Relaxed point defects in Rb5TlSe4 (Pmmn)

Each is one defect in a periodic cell, named by the atoms that it adds and removes. Nearby atoms may have rearranged, and its site needn't be the most stable one. Unless it was free, the lattice is the bulk crystal's, which may come from another functional.

As in place of one Se atom (AsRb30Se23Tl6, charge +1), relaxed in r2SCAN+rVV10:
60
Lattice="9.9225 0 0 0 10.4724 0 0 0 24.5532" pbc="T T T"
Se 2.5 8.774 0.104
Se 8.55 5.023 0.243
Rb 5.637 6.883 0.749
Rb 0.583 2.253 1.064
Tl 6.964 3.075 1.467
As 4.259 3.616 1.7
Rb 1.494 6.119 1.989
Rb 3.595 10.148 3.046
Rb 8.3 9.749 3.052
Se 8.33 2.651 3.871
Se 1.204 8.337 4.89
Se 5.749 8.439 4.959
Rb 6.026 5.065 5.401
Rb 0.729 5.004 5.862
Rb 0.652 0.983 6.442
Rb 6.276 1.164 6.542
Tl 3.474 8.197 6.514
Rb 8.417 7.981 7.224
Se 3.492 5.814 7.761
Se 3.447 10.367 8.099
Se 8.377 4.707 8.398
Se 8.497 0.336 8.995
Rb 3.494 2.914 9.589
Tl 8.49 2.725 10.236
Rb 5.938 6.007 10.424
Rb 1.025 6.17 10.489
Rb 5.784 10.005 10.756
Rb 1.271 10.039 10.99
Se 0.802 2.918 11.811
Se 6.285 2.826 11.895
Se 3.613 7.858 12.737
Se 9.079 7.986 12.999
Rb 3.47 4.541 13.818
Rb 8.746 4.68 13.997
Rb 8.825 0.771 14.193
Rb 4.654 0.817 14.463
Tl 1.462 7.987 14.485
Rb 6.199 7.492 15.059
Se 1.778 10.305 15.833
Se 1.402 5.918 16.209
Se 6.04 4.163 16.368
Se 6.641 10.18 17.06
Rb 1.817 2.713 17.549
Tl 6.452 2.188 18.118
Rb 8.635 5.658 18.378
Rb 9.698 9.563 18.357
Rb 3.744 9.4 18.759
Rb 3.954 5.504 18.86
Se 8.803 2.479 19.489
Se 4.398 2.157 19.954
Se 1.293 7.059 20.687
Rb 6.996 0.069 21.065
Se 5.578 7.434 21.511
Rb 0.689 3.912 22.018
Rb 6.476 4.038 22.149
Tl 3.157 7.238 22.584
Rb 4.246 0.978 23.434
Rb 9.195 8.132 23.354
Se 3.442 4.315 24.057
Se 7.528 0.761 24.492

As in place of one Se atom (AsRb30Se23Tl6, charge +3), relaxed in r2SCAN+rVV10:
60
Lattice="9.9225 0 0 0 10.4724 0 0 0 24.5532" pbc="T T T"
Se 0.642 4.818 0.142
Se 6.141 0.152 0.359
Tl 9.395 2.635 1.101
As 6.648 2.331 1.175
Rb 3.235 8.477 1.204
Rb 3.123 2.494 1.31
Rb 9.03 9.507 2.331
Rb 5.976 6.052 3.403
Se 0.501 1.916 3.527
Rb 0.766 5.326 3.578
Se 3.125 7.369 4.866
Se 8.512 7.402 5.149
Rb 2.932 0.245 5.676
Rb 8.455 0.295 6.021
Tl 0.937 7.485 6.703
Rb 8.2 4.187 6.841
Rb 3.777 4.092 6.864
Rb 5.638 8.101 7.224
Se 5.689 1.12 8.039
Se 1.051 5.339 8.239
Se 0.905 9.707 8.165
Se 5.977 5.347 9
Rb 1.078 2.332 9.725
Tl 5.886 2.901 10.146
Rb 7.941 9.949 10.386
Rb 3.522 9.821 10.629
Rb 8.738 6.089 10.822
Rb 3.352 5.981 10.971
Se 8.153 2.657 11.622
Se 3.763 2.627 11.847
Se 5.757 8.06 12.756
Se 1.349 7.974 12.967
Rb 6.093 4.713 13.837
Rb 6.045 0.874 13.947
Rb 1.365 0.763 13.973
Rb 0.994 4.664 14.127
Tl 3.63 7.956 14.507
Rb 8.448 8.163 14.946
Se 3.619 5.705 15.989
Se 3.71 10.047 16.212
Se 8.719 0.843 16.33
Se 8.485 5.17 16.559
Rb 3.651 2.717 17.496
Tl 8.614 2.923 17.992
Rb 6.368 10.071 18.338
Rb 1.185 6.186 18.364
Rb 5.894 5.974 18.456
Rb 1.124 10.184 18.454
Se 6.427 2.757 19.714
Se 0.886 2.931 19.732
Se 9.185 8.175 20.844
Rb 8.605 4.713 21.695
Rb 8.575 1.11 21.925
Rb 4.316 1.073 22.086
Rb 2.875 4.68 22.102
Se 3.688 8.011 22.073
Tl 1.241 8.79 22.382
Rb 6.876 7.581 23.369
Se 5.863 3.893 24.108
Se 1.054 0.183 24.247

As in place of one Se atom (AsRb30Se23Tl6, atomic moments summing to 0.5 μB), relaxed in r2SCAN+rVV10:
60
Lattice="9.9225 0 0 0 10.4724 0 0 0 24.5532" pbc="T T T"
Se 6.737 4.949 0.22
Rb 1.428 2.599 1.058
Rb 8.848 9.568 1.415
Tl 6.488 2.588 1.59
Rb 4.023 10.038 1.981
Rb 4.097 6.03 2.133
Rb 9.148 5.3 2.526
Se 4.216 2.787 3.059
Se 8.604 1.98 3.212
Se 3.955 8.228 4.968
Rb 0.633 9.621 5.253
Se 9.781 6.195 5.651
Rb 4.882 1.032 6.037
Rb 3.245 4.936 5.956
Rb 8.633 3.006 6.78
Rb 6.802 7.63 6.979
Tl 2.95 8.336 7.688
Se 2.062 0.586 7.883
As 0.617 6.635 7.885
Se 5.922 4.573 8.493
Se 6.889 0.346 8.745
Rb 1.99 3.305 9.684
Tl 6.526 2.571 10.214
Rb 9.776 10.043 10.236
Rb 8.335 6.06 10.588
Rb 4.253 9.96 10.723
Rb 4.139 6.038 11.014
Se 8.864 2.871 11.694
Se 4.456 2.648 12.083
Se 1.931 7.986 12.894
Se 6.333 7.801 12.961
Rb 6.781 0.672 13.875
Rb 1.89 0.766 14.04
Rb 1.409 4.678 14.086
Rb 6.613 4.51 14.198
Tl 4.128 7.877 14.606
Rb 9.119 7.979 15.088
Se 3.973 5.676 16.128
Se 4.286 10.054 16.165
Se 9.25 0.625 16.491
Se 9.03 4.99 16.702
Rb 4.038 2.641 17.585
Tl 9.106 2.736 18.153
Rb 6.821 9.9 18.524
Rb 1.688 9.762 18.637
Rb 6.407 5.953 18.664
Rb 1.631 5.912 18.799
Se 6.842 2.659 19.761
Se 1.355 2.62 19.892
Se 9.329 7.889 20.83
Se 3.813 7.73 20.935
Rb 3.996 0.639 21.796
Rb 9.011 0.75 21.869
Rb 9.047 4.595 22.06
Rb 4.146 4.521 22.403
Tl 1.577 7.863 22.558
Rb 6.569 7.875 23.013
Se 1.603 10.137 23.991
Se 6.377 0.591 24.287
Se 1.523 5.798 24.29

As in place of one Se atom (AsRb30Se23Tl6, charge +2, atomic moments summing to 0.5 μB), loosely relaxed in r2SCAN+rVV10:
60
Lattice="9.9225 0 0 0 10.4724 0 0 0 24.5532" pbc="T T T"
Se 6.755 5.155 0.165
Rb 1.308 2.222 0.78
Se 4.647 0.113 0.914
Rb 4.017 6.968 1.369
Tl 6.697 3.253 1.908
Rb 9.546 6.156 1.938
Rb 7.736 9.913 2.508
As 4.601 1.683 2.602
Rb 1.817 9.745 3.04
Se 8.904 2.683 3.231
Se 3.908 7.951 4.959
Se 9.421 8.157 4.959
Rb 9.095 4.9 6.028
Rb 4.205 4.827 6.183
Rb 4.297 0.612 6.322
Rb 9.079 0.87 6.413
Tl 1.72 7.986 6.648
Rb 6.698 7.963 7.166
Se 1.663 5.749 8.111
Se 1.735 10.154 8.222
Se 6.709 4.838 8.481
Se 6.634 0.478 8.705
Rb 1.854 2.749 9.736
Tl 6.706 2.735 10.188
Rb 9.154 5.965 10.638
Rb 4.289 6.154 10.64
Rb 9.151 9.866 10.725
Rb 4.234 9.994 10.976
Se 8.955 2.707 11.752
Se 4.574 2.879 11.896
Se 6.583 7.979 12.824
Se 2.14 7.927 12.961
Rb 6.929 0.817 14.007
Rb 6.826 4.663 13.978
Rb 1.471 0.807 14.147
Rb 2.377 4.692 14.102
Tl 4.398 8.086 14.525
Rb 9.304 7.622 15.036
Se 4.249 10.419 15.856
Se 9.635 4.391 16.333
Se 4.581 6.113 16.379
Se 9.254 0.023 16.755
Rb 4.328 2.788 17.571
Tl 9.38 2.358 18.029
Rb 6.409 9.6 18.309
Rb 7.306 5.667 18.444
Rb 2.128 9.465 18.392
Rb 1.922 5.676 18.725
Se 7.122 2.46 19.657
Se 1.645 2.354 19.811
Se 9.447 7.314 20.631
Rb 9.273 0.176 21.055
Se 3.792 7.904 21.397
Rb 9.225 4.153 21.907
Rb 4.443 4.58 22.052
Rb 3.242 0.55 22.302
Tl 1.388 7.489 22.608
Rb 7.116 8.075 23.005
Se 1.764 5.234 24.052
Se 0.384 9.417 24.326
